Relaxed structures from a DFT study of SiH4 adsorbed on bare tetragonal W2N(001), of the β-Mo2N type

They can include metastable forms and reference structures, such as a clean host or a free molecule. Learned potentials proposed many of the starting structures, and made any amorphous part.

A slab (H4N32SiW64), relaxed in r2SCAN+rVV10 with the first 48 atoms held:
101
Lattice="12.1025 0 0 0 12.1025 0 0 0 23" pbc="T T F"
W 3.026 0 5
W 9.077 0 5
W 0 3.026 5
W 6.051 3.026 5
W 3.026 6.051 5
W 9.077 6.051 5
W 0 9.077 5
W 6.051 9.077 5
N 4.538 1.513 5.143
N 10.59 1.513 5.143
N 1.513 4.538 5.143
N 7.564 4.538 5.143
N 4.538 7.564 5.143
N 10.59 7.564 5.143
N 1.513 10.59 5.143
N 7.564 10.59 5.143
W 0 0 5.286
W 6.051 0 5.286
W 3.026 3.026 5.286
W 9.077 3.026 5.286
W 0 6.051 5.286
W 6.051 6.051 5.286
W 3.026 9.077 5.286
W 9.077 9.077 5.286
W 1.513 1.513 6.96
W 7.564 1.513 6.96
W 4.538 4.538 6.96
W 10.59 4.538 6.96
W 1.513 7.564 6.96
W 7.564 7.564 6.96
W 4.538 10.59 6.96
W 10.59 10.59 6.96
N 3.026 0 7.103
N 9.077 0 7.103
N 0 3.026 7.103
N 6.051 3.026 7.103
N 3.026 6.051 7.103
N 9.077 6.051 7.103
N 0 9.077 7.103
N 6.051 9.077 7.103
W 4.538 1.513 7.246
W 10.59 1.513 7.246
W 1.513 4.538 7.246
W 7.564 4.538 7.246
W 4.538 7.564 7.246
W 10.59 7.564 7.246
W 1.513 10.59 7.246
W 7.564 10.59 7.246
N 1.508 1.517 9.016
W 0.032 0.029 9.126
N 7.552 1.506 9.073
W 2.996 2.993 9.129
W 9.067 3.022 9.148
N 4.525 4.521 9.077
N 10.586 4.541 9.079
W 6.051 6.03 9.147
W 0.003 6.061 9.148
N 1.52 7.576 9.073
N 7.575 7.554 9.078
W 3.06 9.079 9.131
W 9.098 9.077 9.147
N 4.544 10.584 9.073
N 10.608 10.604 9.076
W 6.05 12.068 9.13
W 3.014 0.012 9.288
W 6.077 3.054 9.341
W 3.027 6.056 9.335
W 9.078 6.051 9.348
W 6.069 9.059 9.329
W 12.074 9.051 9.341
W 9.072 12.101 9.335
W 12.086 3.044 9.351
W 10.575 1.496 10.974
W 7.561 4.535 10.975
W 1.528 4.555 10.974
W 4.538 7.554 10.979
W 10.594 7.567 10.975
W 7.573 10.592 10.979
W 4.518 1.494 11.07
W 7.623 1.547 11.075
W 10.604 4.525 11.078
W 4.585 4.616 11.079
W 1.48 7.508 11.075
W 7.545 7.583 11.079
W 10.509 10.542 11.079
W 1.53 10.613 11.07
W 4.457 10.668 11.104
W 1.575 1.455 11.172
N 12.014 0.004 11.263
N 3.023 3.116 11.267
N 3.05 8.989 11.286
N 6.139 12.078 11.284
N 9.086 3.056 11.393
N 12.073 6.043 11.393
N 6.094 6.065 11.4
N 9.062 9.033 11.4
Si 3.012 0.014 12.622
H 4.514 1.526 12.817
H 1.495 10.617 12.817
H 1.428 1.598 12.908
H 3.052 12.075 14.106

A slab (H4N32SiW64), relaxed in r2SCAN+rVV10 with the first 48 atoms held:
101
Lattice="12.1025 0 0 0 12.1025 0 0 0 23" pbc="T T F"
W 3.026 0 5
W 9.077 0 5
W 0 3.026 5
W 6.051 3.026 5
W 3.026 6.051 5
W 9.077 6.051 5
W 0 9.077 5
W 6.051 9.077 5
N 4.538 1.513 5.143
N 10.59 1.513 5.143
N 1.513 4.538 5.143
N 7.564 4.538 5.143
N 4.538 7.564 5.143
N 10.59 7.564 5.143
N 1.513 10.59 5.143
N 7.564 10.59 5.143
W 0 0 5.286
W 6.051 0 5.286
W 3.026 3.026 5.286
W 9.077 3.026 5.286
W 0 6.051 5.286
W 6.051 6.051 5.286
W 3.026 9.077 5.286
W 9.077 9.077 5.286
W 1.513 1.513 6.96
W 7.564 1.513 6.96
W 4.538 4.538 6.96
W 10.59 4.538 6.96
W 1.513 7.564 6.96
W 7.564 7.564 6.96
W 4.538 10.59 6.96
W 10.59 10.59 6.96
N 3.026 0 7.103
N 9.077 0 7.103
N 0 3.026 7.103
N 6.051 3.026 7.103
N 3.026 6.051 7.103
N 9.077 6.051 7.103
N 0 9.077 7.103
N 6.051 9.077 7.103
W 4.538 1.513 7.246
W 10.59 1.513 7.246
W 1.513 4.538 7.246
W 7.564 4.538 7.246
W 4.538 7.564 7.246
W 10.59 7.564 7.246
W 1.513 10.59 7.246
W 7.564 10.59 7.246
N 7.573 1.508 9.026
N 4.533 4.547 9.025
N 1.52 1.52 9.079
W 9.059 3.003 9.087
W 3.062 3.054 9.15
N 10.571 4.526 9.076
W 6.027 6.033 9.091
N 7.55 7.546 9.076
N 1.498 7.558 9.081
W 3.019 9.087 9.149
N 4.545 10.598 9.08
N 10.584 10.576 9.081
W 0.011 12.097 9.149
W 6.079 0.037 9.152
W 12.087 6.041 9.158
W 9.066 9.062 9.158
W 6.018 2.993 9.312
W 12.095 3.019 9.336
W 3.014 6.066 9.349
W 9.11 6.084 9.333
W 6.042 9.069 9.336
W 2.995 12.072 9.336
W 9.091 12.089 9.348
W 0.014 9.091 9.35
W 4.569 1.547 11.046
W 10.593 1.534 10.968
W 1.485 4.53 10.971
W 7.534 4.507 11.049
W 4.558 7.569 10.97
W 10.59 7.565 10.973
W 1.524 10.601 10.986
W 7.557 10.561 10.97
W 1.468 1.482 11.079
W 10.673 4.611 11.081
W 1.544 7.563 11.081
W 7.635 7.644 11.081
W 4.508 10.548 11.079
W 10.588 10.621 11.081
W 7.455 1.528 11.18
N 9.151 3.016 11.204
W 4.558 4.435 11.179
N 6.041 6.127 11.208
N 2.941 3.009 11.31
N 6.033 12.016 11.315
N 0.033 6.106 11.409
N 3.007 9.078 11.394
N 9.13 9.109 11.409
N -0.001 12.084 11.394
Si 6.121 3.097 12.643
H 7.542 4.513 12.809
H 7.67 1.442 12.913
H 4.47 4.648 12.914
H 6.107 3.081 14.128

A slab (H4N32SiW64), relaxed in r2SCAN+rVV10 with the first 48 atoms held:
101
Lattice="12.1025 0 0 0 12.1025 0 0 0 23" pbc="T T F"
W 3.026 0 5
W 9.077 0 5
W 0 3.026 5
W 6.051 3.026 5
W 3.026 6.051 5
W 9.077 6.051 5
W 0 9.077 5
W 6.051 9.077 5
N 4.538 1.513 5.143
N 10.59 1.513 5.143
N 1.513 4.538 5.143
N 7.564 4.538 5.143
N 4.538 7.564 5.143
N 10.59 7.564 5.143
N 1.513 10.59 5.143
N 7.564 10.59 5.143
W 0 0 5.286
W 6.051 0 5.286
W 3.026 3.026 5.286
W 9.077 3.026 5.286
W 0 6.051 5.286
W 6.051 6.051 5.286
W 3.026 9.077 5.286
W 9.077 9.077 5.286
W 1.513 1.513 6.96
W 7.564 1.513 6.96
W 4.538 4.538 6.96
W 10.59 4.538 6.96
W 1.513 7.564 6.96
W 7.564 7.564 6.96
W 4.538 10.59 6.96
W 10.59 10.59 6.96
N 3.026 0 7.103
N 9.077 0 7.103
N 0 3.026 7.103
N 6.051 3.026 7.103
N 3.026 6.051 7.103
N 9.077 6.051 7.103
N 0 9.077 7.103
N 6.051 9.077 7.103
W 4.538 1.513 7.246
W 10.59 1.513 7.246
W 1.513 4.538 7.246
W 7.564 4.538 7.246
W 4.538 7.564 7.246
W 10.59 7.564 7.246
W 1.513 10.59 7.246
W 7.564 10.59 7.246
N 7.569 7.557 9.024
N 4.529 10.595 9.027
W 12.089 0.005 9.149
N 1.516 1.526 9.082
N 7.558 1.506 9.08
W 9.083 3.016 9.148
N 10.604 4.546 9.081
N 4.551 4.556 9.076
W 6.078 6.071 9.097
N 1.532 7.578 9.076
W 9.041 9.049 9.146
W 3.043 9.098 9.085
N 10.581 10.583 9.079
W 3.035 3.04 9.158
W 0.015 6.063 9.158
W 6.023 12.067 9.154
W 3.013 0.014 9.348
W 9.106 0.03 9.336
W 6.06 3.034 9.336
W 2.991 6.018 9.334
W 9.088 6.036 9.349
W 0.005 9.082 9.336
W 6.084 9.111 9.312
W 12.09 3.012 9.35
W 4.544 1.544 10.971
W 10.577 1.502 10.985
W 1.512 4.537 10.973
W 7.545 4.531 10.971
W 4.565 7.598 11.05
W 10.614 7.574 10.971
W 1.51 10.568 10.967
W 7.534 10.553 11.046
W 1.516 1.482 11.081
W 7.593 1.552 11.079
W 4.47 4.463 11.081
W 10.559 4.539 11.081
W 1.426 7.49 11.081
W 10.637 10.622 11.079
N 6.061 5.973 11.217
W 7.536 7.661 11.18
N 2.95 9.087 11.2
W 4.65 10.579 11.179
N 6.069 0.088 11.318
N 9.157 9.092 11.303
N 0.002 0.019 11.394
N 2.973 2.997 11.409
N 9.094 3.023 11.394
N 12.066 5.996 11.409
Si 5.98 9.008 12.642
H 4.554 7.597 12.81
H 7.628 7.46 12.914
H 4.432 10.659 12.914
H 5.996 9.023 14.128

A slab (H4N32SiW64), relaxed in rev-vdW-DF2 with the first 48 atoms held:
101
Lattice="12.1522 0 0 0 12.1522 0 0 0 23.0943" pbc="T T F"
W 3.038 0 5.02
W 9.114 0 5.02
W 0 3.038 5.02
W 6.076 3.038 5.02
W 3.038 6.076 5.02
W 9.114 6.076 5.02
W 0 9.114 5.02
W 6.076 9.114 5.02
N 4.557 1.519 5.164
N 10.633 1.519 5.164
N 1.519 4.557 5.164
N 7.595 4.557 5.164
N 4.557 7.595 5.164
N 10.633 7.595 5.164
N 1.519 10.633 5.164
N 7.595 10.633 5.164
W 0 0 5.308
W 6.076 0 5.308
W 3.038 3.038 5.308
W 9.114 3.038 5.308
W 0 6.076 5.308
W 6.076 6.076 5.308
W 3.038 9.114 5.308
W 9.114 9.114 5.308
W 1.519 1.519 6.989
W 7.595 1.519 6.989
W 4.557 4.557 6.989
W 10.633 4.557 6.989
W 1.519 7.595 6.989
W 7.595 7.595 6.989
W 4.557 10.633 6.989
W 10.633 10.633 6.989
N 3.038 0 7.132
N 9.114 0 7.132
N 0 3.038 7.132
N 6.076 3.038 7.132
N 3.038 6.076 7.132
N 9.114 6.076 7.132
N 0 9.114 7.132
N 6.076 9.114 7.132
W 4.557 1.519 7.276
W 10.633 1.519 7.276
W 1.519 4.557 7.276
W 7.595 4.557 7.276
W 4.557 7.595 7.276
W 10.633 7.595 7.276
W 1.519 10.633 7.276
W 7.595 10.633 7.276
N 1.514 1.523 9.057
N 7.586 1.514 9.117
N 4.546 4.544 9.12
N 10.631 4.559 9.122
N 1.524 7.604 9.117
N 7.606 7.585 9.118
N 4.564 10.626 9.115
N 10.646 10.644 9.12
W 0.026 0.028 9.171
W 3.01 3.011 9.174
W 9.108 3.034 9.186
W 0.004 6.082 9.186
W 6.077 6.059 9.184
W 3.071 9.113 9.176
W 9.131 9.114 9.184
W 6.076 12.119 9.175
W 3.026 0.012 9.324
W 9.111 -0.001 9.381
W 6.099 3.063 9.381
W 12.138 3.053 9.391
W 3.039 6.079 9.381
W 9.116 6.074 9.391
W 6.092 9.098 9.373
W 12.127 9.091 9.381
W 10.618 1.51 11.038
W 1.528 4.573 11.039
W 7.592 4.552 11.037
W 4.562 7.585 11.043
W 10.638 7.598 11.037
W 7.605 10.629 11.042
W 4.537 1.499 11.123
W 7.644 1.548 11.13
W 10.646 4.544 11.134
W 4.599 4.622 11.133
W 1.491 7.547 11.13
W 7.577 7.613 11.132
W 10.566 10.59 11.133
W 1.537 10.655 11.123
W 1.576 1.465 11.222
W 4.48 10.708 11.156
N 12.069 0.005 11.314
N 3.034 3.122 11.317
N 3.063 9.031 11.335
N 6.159 12.127 11.333
N 9.12 3.064 11.428
N 6.114 6.084 11.434
N 12.127 6.071 11.428
N 9.106 9.075 11.434
Si 3.025 0.013 12.685
H 4.545 1.545 12.88
H 1.491 10.648 12.88
H 1.434 1.604 12.97
H 3.06 12.129 14.179

A slab (H4N32SiW64), relaxed in vdW-DF2 with the first 48 atoms held:
101
Lattice="12.4571 0 0 0 12.4571 0 0 0 23.6739" pbc="T T F"
W 3.115 0 5.146
W 9.343 0 5.146
W 0 3.115 5.146
W 6.228 3.115 5.146
W 3.115 6.228 5.146
W 9.343 6.228 5.146
W 0 9.343 5.146
W 6.228 9.343 5.146
N 4.671 1.557 5.294
N 10.9 1.557 5.294
N 1.557 4.671 5.294
N 7.786 4.671 5.294
N 4.671 7.786 5.294
N 10.9 7.786 5.294
N 1.557 10.9 5.294
N 7.786 10.9 5.294
W 0 0 5.441
W 6.228 0 5.441
W 3.115 3.115 5.441
W 9.343 3.115 5.441
W 0 6.228 5.441
W 6.228 6.228 5.441
W 3.115 9.343 5.441
W 9.343 9.343 5.441
W 1.557 1.557 7.164
W 7.786 1.557 7.164
W 4.671 4.671 7.164
W 10.9 4.671 7.164
W 1.557 7.786 7.164
W 7.786 7.786 7.164
W 4.671 10.9 7.164
W 10.9 10.9 7.164
N 3.115 0 7.311
N 9.343 0 7.311
N 0 3.115 7.311
N 6.228 3.115 7.311
N 3.115 6.228 7.311
N 9.343 6.228 7.311
N 0 9.343 7.311
N 6.228 9.343 7.311
W 4.671 1.557 7.458
W 10.9 1.557 7.458
W 1.557 4.671 7.458
W 7.786 4.671 7.458
W 4.671 7.786 7.458
W 10.9 7.786 7.458
W 1.557 10.9 7.458
W 7.786 10.9 7.458
W 12.451 12.444 9.241
W 6.231 12.452 9.278
N 1.542 1.542 9.356
N 7.761 1.545 9.362
W 3.093 3.114 9.435
W 9.333 3.117 9.41
N 4.67 4.664 9.359
N 10.894 4.667 9.36
W 6.246 6.228 9.366
W 12.452 6.223 9.38
N 1.561 7.796 9.358
N 7.811 7.779 9.355
W 3.133 9.334 9.418
W 9.366 9.335 9.409
N 4.708 10.899 9.367
N 10.926 10.916 9.359
W 3.095 12.452 9.582
W 9.341 0.004 9.662
W 0.026 3.16 9.675
W 6.294 3.169 9.67
W 3.109 6.225 9.652
W 9.353 6.233 9.686
W 6.225 9.31 9.655
W 12.396 9.29 9.674
W 10.968 1.484 11.283
W 1.513 4.747 11.331
W 7.74 4.71 11.335
W 4.726 7.731 11.329
W 10.944 7.757 11.343
W 7.719 10.972 11.3
N 12.396 0.009 11.422
W 4.755 1.451 11.403
W 8.006 1.708 11.438
W 10.903 4.629 11.433
W 4.677 4.686 11.423
W 1.568 7.782 11.424
W 7.769 7.841 11.431
W 10.678 10.753 11.438
W 1.464 11.01 11.41
W 1.81 1.672 11.532
W 4.406 10.801 11.452
N 6.303 12.446 11.458
N 3.152 3.288 11.703
N 6.259 6.222 11.696
N 12.432 6.244 11.703
N 3.1 9.181 11.705
N 9.425 3.199 11.78
N 9.265 9.256 11.776
Si 3.118 12.447 12.968
H 4.929 1.524 13.149
H 1.334 1.86 13.222
H 1.292 10.965 13.158
H 3.144 12.433 14.454

A slab (H4N32SiW64), relaxed in RPBE with the first 48 atoms held:
101
Lattice="12.2417 0 0 0 12.2417 0 0 0 23.2645" pbc="T T F"
W 3.061 0 5.057
W 9.181 0 5.057
W 0 3.061 5.057
W 6.121 3.061 5.057
W 3.061 6.121 5.057
W 9.181 6.121 5.057
W 0 9.181 5.057
W 6.121 9.181 5.057
N 4.59 1.53 5.202
N 10.712 1.53 5.202
N 1.53 4.59 5.202
N 7.651 4.59 5.202
N 4.59 7.651 5.202
N 10.712 7.651 5.202
N 1.53 10.712 5.202
N 7.651 10.712 5.202
W 0 0 5.347
W 6.121 0 5.347
W 3.061 3.061 5.347
W 9.181 3.061 5.347
W 0 6.121 5.347
W 6.121 6.121 5.347
W 3.061 9.181 5.347
W 9.181 9.181 5.347
W 1.53 1.53 7.04
W 7.651 1.53 7.04
W 4.59 4.59 7.04
W 10.712 4.59 7.04
W 1.53 7.651 7.04
W 7.651 7.651 7.04
W 4.59 10.712 7.04
W 10.712 10.712 7.04
N 3.061 0 7.185
N 9.181 0 7.185
N 0 3.061 7.185
N 6.121 3.061 7.185
N 3.061 6.121 7.185
N 9.181 6.121 7.185
N 0 9.181 7.185
N 6.121 9.181 7.185
W 4.59 1.53 7.329
W 10.712 1.53 7.329
W 1.53 4.59 7.329
W 7.651 4.59 7.329
W 4.59 7.651 7.329
W 10.712 7.651 7.329
W 1.53 10.712 7.329
W 7.651 10.712 7.329
N 1.526 1.533 9.123
N 7.64 1.526 9.184
N 4.58 4.576 9.188
N 10.709 4.593 9.191
N 7.662 7.64 9.189
N 1.535 7.661 9.185
N 4.597 10.705 9.185
N 10.726 10.722 9.187
W 0.031 0.03 9.251
W 3.029 3.028 9.254
W 9.173 3.058 9.263
W 0.002 6.128 9.263
W 6.125 6.102 9.26
W 3.097 9.182 9.255
W 9.201 9.178 9.26
W 6.12 12.206 9.254
W 3.046 0.015 9.399
W 6.138 9.165 9.446
W 9.177 12.24 9.45
W 6.147 3.089 9.454
W 12.226 3.077 9.467
W 3.063 6.125 9.45
W 9.183 6.119 9.464
W 12.214 9.155 9.454
W 10.696 1.517 11.112
W 1.542 4.607 11.113
W 7.648 4.586 11.112
W 4.593 7.641 11.117
W 10.717 7.654 11.112
W 7.661 10.711 11.116
W 4.569 1.51 11.212
W 7.706 1.562 11.204
W 10.725 4.577 11.21
W 4.635 4.665 11.207
W 1.5 7.598 11.204
W 7.633 7.669 11.209
W 1.549 10.735 11.212
W 10.635 10.666 11.207
W 4.507 10.792 11.235
W 1.59 1.474 11.312
N 12.147 0.006 11.412
N 3.054 3.156 11.417
N 3.09 9.087 11.436
N 6.214 12.213 11.433
N 9.187 3.089 11.535
N 6.162 6.129 11.54
N 12.214 6.117 11.535
N 9.172 9.14 11.541
Si 3.047 0.013 12.768
H 4.572 1.547 12.97
H 1.51 10.732 12.97
H 1.445 1.616 13.058
H 3.086 12.216 14.266
